Relaxed structures from a DFT study of the reaction O-HfCl3* + H → O-HfCl2* + HCl (ligand's removal by a hydrogen atom; following O-H* + HfCl4 → O-HfCl3* + HCl; the grafted Hf is bonded to one O and one OH of the surface) on α-cristobalite SiO2(101) with 4.9 single silanols per nm²

They can include metastable forms and reference structures, such as a clean host or a free molecule. Learned potentials proposed many of the starting structures, and made any amorphous part.

A slab (Cl2H15HfO64Si32, net moment 1 μB), relaxed in r2SCAN+rVV10 with the first 40 atoms held:
114
Lattice="12.8567 0 0 -2.0524 12.6918 0 0 0 25" pbc="T T F"
H 7.08 2.814 6
H 3.353 5.987 6
H -0.375 9.16 6
H 8.755 12.333 6
H 1.73 0.184 6.474
H 10.859 3.357 6.474
H 7.132 6.53 6.474
H 3.405 9.703 6.474
O 5.86 1.102 7.332
O 2.133 4.275 7.332
O 11.262 7.448 7.332
O 7.535 10.621 7.332
Si 6.589 2.542 7.355
Si 2.862 5.715 7.355
Si -0.866 8.888 7.355
Si 8.264 12.061 7.355
Si 2.254 0.295 7.843
O 9.267 0.518 7.774
Si 11.383 3.467 7.843
O 5.539 3.691 7.774
Si 7.656 6.64 7.843
O 1.812 6.864 7.774
Si 3.929 9.813 7.843
O 10.941 10.037 7.774
O 0 2.816 7.898
O 9.129 5.989 7.898
O 5.402 9.162 7.898
O 1.675 12.335 7.898
Si 5.232 0.017 8.345
O 2.383 1.84 8.29
Si 1.505 3.19 8.345
O 11.512 5.013 8.29
Si 10.634 6.363 8.345
O 7.785 8.186 8.29
Si 6.907 9.536 8.345
O 4.058 11.358 8.29
O 7.806 2.577 8.414
O 4.078 5.75 8.414
O 0.351 8.923 8.414
O 9.481 12.096 8.414
Si 9.109 1.722 8.848
Si 10.773 11.236 8.85
O 10.408 2.678 8.864
Si 5.378 4.893 8.855
O 6.68 5.848 8.862
Si 1.65 8.064 8.855
O 2.951 9.023 8.862
O -0.775 12.186 8.865
O 1.512 3.838 9.816
O 10.663 7.012 9.819
O 6.965 10.185 9.817
O 5.238 0.603 9.865
O 10.506 10.657 10.331
O 8.937 1.151 10.35
O 5.196 4.326 10.357
O 1.473 7.488 10.354
O 0.1 2.146 11.247
O 9.209 5.342 11.22
O 5.463 8.512 11.167
Si 6.28 9.905 11.238
Si 4.557 0.376 11.315
Si 0.855 3.581 11.262
Si 9.993 6.758 11.258
O 1.64 11.704 11.285
O -0.18 4.773 11.607
O 8.965 7.957 11.593
O 5.277 11.127 11.575
O 3.638 1.639 11.704
Si 9.425 1.379 11.878
Si 5.678 4.553 11.889
Si 1.928 7.706 11.896
Si 11.012 10.835 11.857
O -0.397 10.152 12.005
O 10.883 0.756 12.15
O 7.148 3.937 12.132
O 5.8 6.124 12.248
O 3.416 7.136 12.151
O -1.67 12.394 12.237
O 9.528 2.939 12.26
Si 4.969 7.501 12.346
O 1.996 9.273 12.275
Si 12.444 1.1 12.385
O 2.035 3.63 12.357
Si 8.695 4.316 12.372
O 11.149 6.778 12.387
O 7.4 9.915 12.401
Si 1.1 10.619 12.375
O 5.709 0.255 12.479
Si -0.392 5.907 12.749
Si 5.09 12.239 12.719
O 8.34 0.604 12.806
Si 3.353 2.809 12.801
O 0.892 6.884 12.828
Si 8.727 9.058 12.758
O 9.974 10.08 12.842
O 4.63 3.8 12.857
O -0.166 1.757 13.849
O 8.925 5.014 13.825
O 5.263 8.25 13.765
O 1.191 11.265 13.855
H 0.736 1.719 14.197
O 2.939 2.212 14.244
H 9.821 4.944 14.185
O -0.763 5.213 14.172
H 6.131 8.088 14.159
O 8.377 8.324 14.166
H 5.291 10.521 14.168
O 4.972 11.442 14.191
H 8.761 7.456 14.333
H -0.286 4.42 14.435
H 3.638 1.835 14.808
Hf 2.798 11.382 14.934
Cl 5.401 0.945 15.618
Cl 3.139 9.372 16.049

A slab (Cl2H15HfO64Si32, net moment 1 μB), relaxed in r2SCAN+rVV10 with the first 40 atoms held:
114
Lattice="12.8567 0 0 -2.0524 12.6918 0 0 0 25" pbc="T T F"
H 7.08 2.814 6
H 3.353 5.987 6
H -0.375 9.16 6
H 8.755 12.333 6
H 1.73 0.184 6.474
H 10.859 3.357 6.474
H 7.132 6.53 6.474
H 3.405 9.703 6.474
O 5.86 1.102 7.332
O 2.133 4.275 7.332
O 11.262 7.448 7.332
O 7.535 10.621 7.332
Si 6.589 2.542 7.355
Si 2.862 5.715 7.355
Si -0.866 8.888 7.355
Si 8.264 12.061 7.355
Si 2.254 0.295 7.843
O 9.267 0.518 7.774
Si 11.383 3.467 7.843
O 5.539 3.691 7.774
Si 7.656 6.64 7.843
O 1.812 6.864 7.774
Si 3.929 9.813 7.843
O 10.941 10.037 7.774
O 0 2.816 7.898
O 9.129 5.989 7.898
O 5.402 9.162 7.898
O 1.675 12.335 7.898
Si 5.232 0.017 8.345
O 2.383 1.84 8.29
Si 1.505 3.19 8.345
O 11.512 5.013 8.29
Si 10.634 6.363 8.345
O 7.785 8.186 8.29
Si 6.907 9.536 8.345
O 4.058 11.358 8.29
O 7.806 2.577 8.414
O 4.078 5.75 8.414
O 0.351 8.923 8.414
O 9.481 12.096 8.414
Si 1.644 8.061 8.844
Si 9.106 1.72 8.855
O 10.408 2.673 8.864
Si 5.379 4.896 8.854
O 6.681 5.85 8.863
O 2.951 9.015 8.866
Si 10.783 11.237 8.854
O -0.775 12.196 8.861
O 5.227 0.646 9.838
O 1.53 3.829 9.823
O 10.654 7.01 9.82
O 6.957 10.16 9.831
O 1.399 7.436 10.31
O 8.913 1.159 10.362
O 5.194 4.364 10.369
O 10.613 10.662 10.352
O 0.077 2.153 11.228
O 9.231 5.328 11.236
O 5.463 8.52 11.239
Si 4.559 0.411 11.288
Si 0.855 3.573 11.26
Si 9.998 6.757 11.267
Si 6.304 9.903 11.276
O 1.717 11.693 11.277
O -0.173 4.772 11.593
O 8.97 7.951 11.614
O 5.287 11.124 11.591
O 3.587 1.635 11.675
Si 1.913 7.64 11.827
Si 9.406 1.363 11.895
Si 5.671 4.571 11.905
Si 11.086 10.865 11.891
O 3.388 7 11.989
O 10.874 0.746 12.126
O 7.142 3.958 12.132
O 2.063 9.209 12.158
O -0.309 10.233 12.151
O 9.5 2.92 12.298
O 5.773 6.13 12.34
Si 4.887 7.479 12.333
O -1.649 12.433 12.262
O 5.747 0.386 12.402
Si 12.425 1.115 12.373
O 2.008 3.595 12.39
Si 8.69 4.315 12.387
O 11.167 6.779 12.382
O 7.431 9.898 12.426
Si 1.249 10.587 12.379
Si -0.389 5.893 12.746
Si 5.047 12.261 12.7
O 8.355 0.557 12.841
Si 3.35 2.792 12.796
O 4.62 3.79 12.845
O 0.899 6.872 12.825
Si 8.782 9.062 12.788
O 10.012 10.109 12.824
O 4.983 8.303 13.746
O -0.221 1.81 13.831
O 8.892 5.026 13.838
O 1.622 11.144 13.841
O 4.693 11.447 14.122
H 0.64 1.69 14.25
H 9.788 5.01 14.202
O -0.745 5.176 14.16
O 8.628 8.359 14.231
H 4.983 10.518 14.151
O 3.031 2.177 14.258
H -0.369 4.305 14.332
H 8.576 7.398 14.263
H 4.843 7.828 14.569
H 3.784 1.974 14.836
Hf 2.743 11.791 15.285
Cl 5.787 1.257 15.668
Cl 1.589 11.29 17.23

A slab (Cl2H15HfO64Si32, net moment 1 μB), relaxed in r2SCAN+rVV10 with the first 40 atoms held:
114
Lattice="12.8567 0 0 -2.0524 12.6918 0 0 0 25" pbc="T T F"
H 7.08 2.814 6
H 3.353 5.987 6
H -0.375 9.16 6
H 8.755 12.333 6
H 1.73 0.184 6.474
H 10.859 3.357 6.474
H 7.132 6.53 6.474
H 3.405 9.703 6.474
O 5.86 1.102 7.332
O 2.133 4.275 7.332
O 11.262 7.448 7.332
O 7.535 10.621 7.332
Si 6.589 2.542 7.355
Si 2.862 5.715 7.355
Si -0.866 8.888 7.355
Si 8.264 12.061 7.355
Si 2.254 0.294 7.843
O 9.266 0.518 7.774
Si 11.383 3.467 7.843
O 5.539 3.691 7.774
Si 7.656 6.64 7.843
O 1.812 6.864 7.774
Si 3.929 9.813 7.843
O 10.942 10.037 7.774
O 0 2.816 7.898
O 9.129 5.989 7.898
O 5.402 9.162 7.898
O 1.675 12.335 7.898
Si 5.232 0.017 8.345
O 2.383 1.84 8.29
Si 1.505 3.19 8.345
O 11.512 5.013 8.29
Si 10.634 6.363 8.345
O 7.785 8.186 8.29
Si 6.907 9.536 8.345
O 4.058 11.358 8.29
O 7.806 2.577 8.414
O 4.078 5.75 8.414
O 0.351 8.923 8.414
O 9.48 12.096 8.414
Si 9.11 1.722 8.848
Si 10.775 11.237 8.848
O 10.409 2.677 8.864
Si 5.376 4.894 8.857
O 6.681 5.846 8.863
Si 1.646 8.063 8.851
O 2.952 9.017 8.866
O -0.773 12.188 8.864
O 1.529 3.851 9.808
O 10.653 7.011 9.821
O 6.983 10.159 9.83
O 5.245 0.59 9.871
O 1.418 7.482 10.339
O 10.528 10.664 10.332
O 8.94 1.152 10.351
O 5.183 4.337 10.363
O 0.135 2.126 11.206
Si 0.875 3.565 11.249
O 9.226 5.327 11.229
O 5.516 8.46 11.18
Si 4.591 0.341 11.329
Si 10.004 6.749 11.27
Si 6.325 9.858 11.262
O 1.699 11.653 11.31
O -0.176 4.734 11.606
O 8.98 7.942 11.633
O 5.312 11.079 11.593
O 3.652 1.583 11.732
Si 9.449 1.372 11.873
Si 5.674 4.536 11.898
Si 1.911 7.651 11.87
Si 11.042 10.845 11.853
O 3.398 7.042 12.032
O -0.371 10.145 12.002
O 10.915 0.757 12.121
O 7.149 3.92 12.101
O -1.624 12.403 12.236
O 9.53 2.927 12.276
O 2.057 3.605 12.341
O 5.777 6.097 12.308
Si 4.925 7.467 12.32
O 2.013 9.209 12.293
Si 12.475 1.101 12.359
Si 8.69 4.304 12.372
O 11.176 6.755 12.38
O 7.424 9.86 12.442
Si 1.132 10.568 12.385
O 5.759 0.233 12.482
Si 5.134 12.208 12.716
O 8.388 0.567 12.805
Si 3.36 2.773 12.805
Si -0.389 5.862 12.754
O 0.906 6.83 12.832
Si 8.789 9.048 12.809
O 9.993 10.12 12.835
O 4.645 3.751 12.863
O 5.122 8.299 13.703
O -0.146 1.793 13.812
O 8.859 5 13.831
O 1.239 11.183 13.881
H 0.754 1.753 14.169
O 2.916 2.194 14.248
H 9.755 5.033 14.194
O -0.753 5.152 14.169
H 5.48 10.564 14.221
O 5.022 11.424 14.203
H -0.386 4.279 14.345
H 8.394 7.458 14.329
O 8.693 8.371 14.267
H 4.525 8.165 14.452
H 3.59 1.777 14.811
Hf 2.868 11.29 14.919
Cl 5.319 0.847 15.665
Cl 3.233 9.216 15.994
